Relaxed structures: P-3m1 Ac2O3(0001) on F-43m InP(111)B

4 cells of Ac2O3(0001) on 4 of InP(111)B, with [2-1-10] along [10-1]; the film is strained by +1.9% and +1.9% in the plane and −2.0% along its normal. The learned potential PET-MAD placed the film on the substrate, for up to three pairs of terminations. DFT then relaxed up to 6 Å on each side of the interface, with the rest of the substrate held and the rest of the film rigid, and the same atoms of each slab alone.

The interface (24 Ac, 28 In, 36 O and 28 P atoms), relaxed in r2SCAN+rVV10:
116
Lattice="8.3241 0 0 -4.162 7.2089 0 0 0 56" pbc="T T F"
P -2.079 6.01 7.514
In -2.077 3.839 9.082
In -3.952 7.098 9.088
In -0.203 7.091 9.089
P 6.247 1.202 9.671
In 2.088 3.614 9.973
P 2.087 1.191 10.263
P -0.014 4.817 10.262
P 4.189 4.822 10.264
In 6.242 1.203 12.452
In 2.081 1.203 12.788
In 0.002 4.806 12.788
In 4.161 4.806 12.789
P 0 2.403 13.548
P 4.162 2.403 13.548
P -2.081 6.007 13.548
P 2.081 6.007 13.548
In 0 2.403 16.097
In 4.162 2.403 16.097
In -2.081 6.007 16.097
In 2.081 6.007 16.097
P 0 0 16.947
P 4.162 0 16.947
P -2.081 3.604 16.947
P 2.081 3.604 16.947
In 0 0 19.495
In 4.162 0 19.495
In -2.081 3.604 19.495
In 2.081 3.604 19.495
P 2.081 1.202 20.345
P 6.243 1.202 20.345
P 0 4.806 20.345
P 4.162 4.806 20.345
In 2.081 1.202 22.894
In 6.243 1.202 22.894
In 0 4.806 22.894
In 4.162 4.806 22.894
P 0 2.403 23.743
P 4.162 2.403 23.743
P -2.081 6.007 23.743
P 2.081 6.007 23.743
In -0.009 2.388 26.287
In 4.148 2.386 26.318
In -2.072 6.045 26.291
In 2.051 6.049 26.291
P -2.061 3.636 27.122
P 2.041 3.64 27.13
P 4.154 7.206 27.097
P -0.011 7.196 27.24
In -0.01 0.025 29.636
In 2.325 3.447 29.641
In 5.975 3.445 29.631
In 4.15 0.03 29.842
P 4.154 4.857 30.639
P 1.999 1.223 30.677
P 6.303 1.221 30.669
O -0.015 5.669 31.156
Ac -1.974 5.89 33.048
Ac 1.959 5.891 33.048
Ac 4.154 2.389 33.198
O -2.019 3.508 33.243
O 2.002 3.51 33.229
Ac -0.007 2.185 33.333
O 4.154 6.995 33.316
O 5.757 0.846 34.408
O 2.544 0.852 34.414
O -0.008 5.245 34.444
O 4.15 4.517 34.891
Ac 2.161 3.501 36.09
Ac 6.143 3.501 36.089
Ac 4.152 6.885 36.051
Ac -0.01 7.081 36.133
O -0.011 2.208 36.169
O -2.132 5.824 36.835
O 2.112 5.824 36.835
O 4.152 2.3 36.864
O 2.071 3.444 38.644
O 6.233 3.444 38.644
O -0.01 7.048 38.644
O 4.152 7.048 38.644
Ac -0.01 2.243 39.306
Ac 4.152 2.243 39.306
Ac -2.091 5.847 39.306
Ac 2.071 5.847 39.306
O 2.072 1.04 40.803
O 6.234 1.04 40.803
O -0.009 4.645 40.803
O 4.153 4.645 40.803
Ac 2.072 3.444 42.3
Ac 6.234 3.444 42.3
Ac -0.009 7.048 42.3
Ac 4.153 7.048 42.3
O -0.01 2.243 42.962
O 4.152 2.243 42.962
O -2.091 5.847 42.962
O 2.071 5.847 42.962
O 2.072 3.445 44.738
O 6.234 3.445 44.738
O -0.009 7.049 44.738
O 4.153 7.049 44.738
Ac -0.01 2.238 45.414
Ac 4.152 2.238 45.414
Ac -2.091 5.842 45.414
Ac 2.071 5.842 45.414
O 2.064 1.034 46.787
O 6.226 1.034 46.787
O -0.017 4.638 46.787
O 4.145 4.638 46.787
Ac 2.065 3.438 48.319
Ac 6.227 3.438 48.319
Ac -0.016 7.042 48.319
Ac 4.146 7.042 48.319
O -0.018 2.237 48.749
O 4.144 2.237 48.749
O -2.099 5.841 48.749
O 2.063 5.841 48.749

The strained slab of P-3m1 Ac2O3(0001) alone (24 Ac and 36 O atoms), relaxed in r2SCAN+rVV10:
60
Lattice="8.3241 0 0 -4.162 7.2089 0 0 0 30.24" pbc="T T F"
O 2.086 3.589 6.996
O 6.248 3.588 6.989
O 0.006 7.194 6.988
O 4.167 7.194 6.989
Ac 0.004 2.388 7.54
Ac 4.168 2.388 7.54
Ac -2.076 5.993 7.537
Ac 2.086 5.995 7.54
O 2.087 1.182 9.032
O 6.248 1.186 9.028
O 0.002 4.793 9.032
O 4.171 4.793 9.032
Ac 2.087 3.589 10.48
Ac 6.249 3.591 10.481
Ac 0.005 7.193 10.481
Ac 4.169 7.193 10.481
O 0.006 2.388 11.137
O 4.167 2.388 11.138
O -2.076 5.992 11.141
O 2.086 5.992 11.138
O 2.086 3.589 12.966
O 6.248 3.589 12.966
O 0.005 7.194 12.966
O 4.167 7.194 12.966
Ac 0.006 2.388 13.627
Ac 4.168 2.388 13.627
Ac -2.075 5.992 13.627
Ac 2.087 5.992 13.627
O 2.087 1.186 15.124
O 6.249 1.186 15.124
O 0.006 4.79 15.124
O 4.168 4.79 15.124
Ac 2.087 3.589 16.621
Ac 6.249 3.589 16.621
Ac 0.006 7.194 16.621
Ac 4.168 7.194 16.621
O 0.006 2.388 17.284
O 4.168 2.388 17.284
O -2.075 5.992 17.284
O 2.087 5.992 17.284
O 2.087 3.59 19.06
O 6.249 3.59 19.06
O 0.006 7.194 19.06
O 4.168 7.194 19.06
Ac 0.005 2.383 19.736
Ac 4.168 2.383 19.736
Ac -2.076 5.987 19.736
Ac 2.086 5.987 19.736
O 2.08 1.179 21.108
O 6.242 1.179 21.108
O -0.001 4.783 21.108
O 4.161 4.783 21.108
Ac 2.081 3.583 22.64
Ac 6.243 3.583 22.64
Ac 0 7.188 22.64
Ac 4.162 7.188 22.64
O -0.003 2.382 23.07
O 4.159 2.382 23.07
O -2.084 5.987 23.07
O 2.079 5.987 23.07

The interface (24 Ac, 28 In, 36 O and 28 P atoms), relaxed in r2SCAN+rVV10:
116
Lattice="8.3241 0 0 -4.162 7.2089 0 0 0 53.76" pbc="T T F"
In 4.173 2.575 7.161
In -2.222 5.916 7.16
In 2.248 5.921 7.159
P 0.015 0.289 7.277
P -1.818 3.456 7.276
P 1.844 3.461 7.273
P 0.013 7.205 7.345
In 0.009 0.018 9.864
In -2.058 3.595 9.865
In 2.071 3.595 9.862
In 0.01 7.208 9.955
P 4.169 4.805 10.734
P 2.083 1.206 10.753
P 6.259 1.204 10.753
P 0.007 4.796 10.753
In 2.081 1.202 13.293
In 6.243 1.202 13.293
In 0 4.806 13.293
In 4.162 4.806 13.293
P 0 2.403 14.143
P 4.162 2.403 14.143
P -2.081 6.007 14.143
P 2.081 6.007 14.143
In 0 2.403 16.691
In 4.162 2.403 16.691
In -2.081 6.007 16.691
In 2.081 6.007 16.691
P 0 0 17.541
P 4.162 0 17.541
P -2.081 3.604 17.541
P 2.081 3.604 17.541
In 0 0 20.09
In 4.162 0 20.09
In -2.081 3.604 20.09
In 2.081 3.604 20.09
P 2.081 1.202 20.939
P 6.243 1.202 20.939
P 0 4.806 20.939
P 4.162 4.806 20.939
In 2.081 1.202 23.488
In 6.243 1.202 23.488
In 0 4.806 23.488
In 4.162 4.806 23.488
P 4.17 2.397 24.273
P -2.076 6.01 24.333
P 2.08 6.015 24.278
P -0.018 2.394 24.471
In 4.158 2.284 26.787
In 1.967 6.065 26.795
In -2.008 6.074 26.879
In -0.173 2.313 27.097
P 2.034 3.577 27.563
P 4.178 0.017 27.899
P 6.077 3.713 27.901
P 4.154 7.033 27.913
In 3.745 4.557 29.114
O 4.156 2.902 30.58
O 2.527 5.737 30.575
O -1.944 6.087 30.935
Ac 4.295 0.087 31.155
Ac 0.161 0.038 31.266
O 0.069 2.444 31.313
Ac -1.968 3.726 31.27
Ac 2.106 3.618 31.711
O 6.099 1.114 32.72
O 2.523 1.234 32.778
O 0.252 5.17 32.779
O 4.367 4.916 32.967
Ac 0.126 2.473 34.325
Ac 4.347 2.454 34.31
Ac -1.894 6.113 34.251
Ac 2.217 6.14 34.309
O 0.168 0.153 34.937
O -1.862 3.67 34.938
O 2.182 3.66 34.879
O 4.327 0.093 35.064
O 0.159 2.493 36.795
O 4.321 2.493 36.795
O -1.922 6.097 36.795
O 2.24 6.097 36.795
Ac 0.159 0.089 37.457
Ac 4.321 0.089 37.457
Ac -1.922 3.694 37.457
Ac 2.24 3.694 37.457
O 2.24 1.29 38.954
O 6.402 1.29 38.954
O 0.159 4.895 38.954
O 4.321 4.895 38.954
Ac 0.159 2.492 40.451
Ac 4.321 2.492 40.451
Ac -1.922 6.096 40.451
Ac 2.24 6.096 40.451
O 0.159 0.089 41.114
O 4.321 0.089 41.114
O -1.922 3.694 41.114
O 2.24 3.694 41.114
O 0.16 2.492 42.89
O 4.322 2.492 42.89
O -1.921 6.097 42.89
O 2.241 6.097 42.89
Ac 0.155 0.087 43.566
Ac 4.317 0.087 43.566
Ac -1.926 3.692 43.566
Ac 2.236 3.692 43.566
O 2.23 1.293 44.938
O 6.392 1.293 44.938
O 0.149 4.898 44.938
O 4.311 4.898 44.938
Ac 0.151 2.495 46.47
Ac 4.313 2.495 46.47
Ac -1.93 6.099 46.47
Ac 2.232 6.099 46.47
O 0.15 0.094 46.9
O 4.312 0.094 46.9
O -1.931 3.698 46.9
O 2.231 3.698 46.9
